Relaxed crystal structures

MgBe2P2 (P-3m1), relaxed in r2SCAN:
{"group": "P-3m1", "cell": {"a": 3.645, "c": 6.204}, "sites": [["Mg", "1a", 0, 0, 0], ["Be", "2d", "1/3", "2/3", 0.3738], ["P", "2d", "1/3", "2/3", 0.7329]]}

BaBe2P2 (I4/mmm), relaxed in r2SCAN:
{"group": "I4/mmm", "cell": {"a": 3.75, "c": 12.871}, "sites": [["Ba", "2a", 0, 0, 0], ["Be", "4d", 0, 0.5, 0.25], ["P", "4e", 0, 0, 0.3461]]}

Li2SiP2 (I-42d), relaxed in r2SCAN:
{"group": "I-42d", "cell": {"a": 6.204, "c": 9.155}, "sites": [["Si", "4a", 0, 0, 0], ["Li", "8c", 0, 0, 0.322], ["P", "8d", 0.1859, 0.25, 0.125]]}

Be3P2 (I-42d), no spin, relaxed in r2SCAN:
{"group": "I-42d", "cell": {"a": 5.109, "c": 10.074}, "sites": [["Be", "4a", 0, 0, 0], ["Be", "8c", 0, 0, 0.25], ["P", "8d", 0.2465, 0.25, 0.125]]}

BaMn2P2 (I4/mmm), relaxed in r2SCAN:
{"group": "I4/mmm", "cell": {"a": 4.036, "c": 13.072}, "sites": [["Ba", "2a", 0, 0, 0], ["Mn", "4d", 0, 0.5, 0.25], ["P", "4e", 0, 0, 0.3545]]}

YbBe2P2 (P-3m1), no spin, relaxed in r2SCAN:
{"group": "P-3m1", "cell": {"a": 3.731, "c": 6.413}, "sites": [["Yb", "1a", 0, 0, 0], ["Be", "2d", "1/3", "2/3", 0.3718], ["P", "2d", "1/3", "2/3", 0.7206]]}

BeSi2P2 (I41/amd), relaxed in r2SCAN:
{"group": "I4_1/amd", "origin": 1, "cell": {"a": 3.676, "c": 25.787}, "sites": [["Be", "4a", 0, 0, 0], ["P", "8e", 0, 0, 0.2047], ["Si", "8e", 0, 0, 0.4021]]}

SiB2P2 (I-4), relaxed in r2SCAN:
{"group": "I-4", "cell": {"a": 7.441, "c": 4.714}, "sites": [["Si", "2a", 0, 0, 0], ["Si", "2c", 0, 0.5, 0.25], ["B", "8g", 0.1987, 0.3978, -0.0092], ["P", "8g", 0.2152, 0.8905, 0.2793]]}

SiB2P2 (P1), no spin, relaxed in r2SCAN:
{"group": "P1", "cell": {"a": 5.768, "b": 5.763, "c": 4.717, "alpha": 65.91, "beta": 65.96, "gamma": 80.49}, "sites": [["Si", "1a", 0.995, 0.015, 0.982], ["Si", "1a", 0.1035, 0.6844, 0.3775], ["B", "1a", 0.5901, 0.2215, 0.5853], ["B", "1a", 0.4057, 0.811, 0.3912], ["B", "1a", 0.2027, 0.4132, 0.1746], ["B", "1a", 0.7817, 0.6089, 0.8028], ["P", "1a", 0.4956, 0.5142, 0.7382], ["P", "1a", 0.8855, 0.339, 0.1521], ["P", "1a", 0.6669, 0.9079, 0.9297], ["P", "1a", 0.3212, 0.1239, 0.4899]]}

SiB2P2 (R3m), no spin, relaxed in r2SCAN:
{"group": "R3m", "cell": {"a": 3.308, "c": 41.497}, "sites": [["Si", "3a", 0, 0, 0], ["Si", "3a", 0, 0, 0.0575], ["B", "3a", 0, 0, 0.4037], ["P", "3a", 0, 0, 0.4507], ["B", "3a", 0, 0, 0.7999], ["P", "3a", 0, 0, 0.8472], ["B", "3a", 0, 0, 0.196], ["P", "3a", 0, 0, 0.2434], ["B", "3a", 0, 0, 0.5919], ["P", "3a", 0, 0, 0.6396]]}

BaFe2P2 (I4/mmm), relaxed in r2SCAN:
{"group": "I4/mmm", "cell": {"a": 3.899, "c": 12.691}, "sites": [["Ba", "2a", 0, 0, 0], ["Fe", "4d", 0, 0.5, 0.25], ["P", "4e", 0, 0, 0.3472]]}
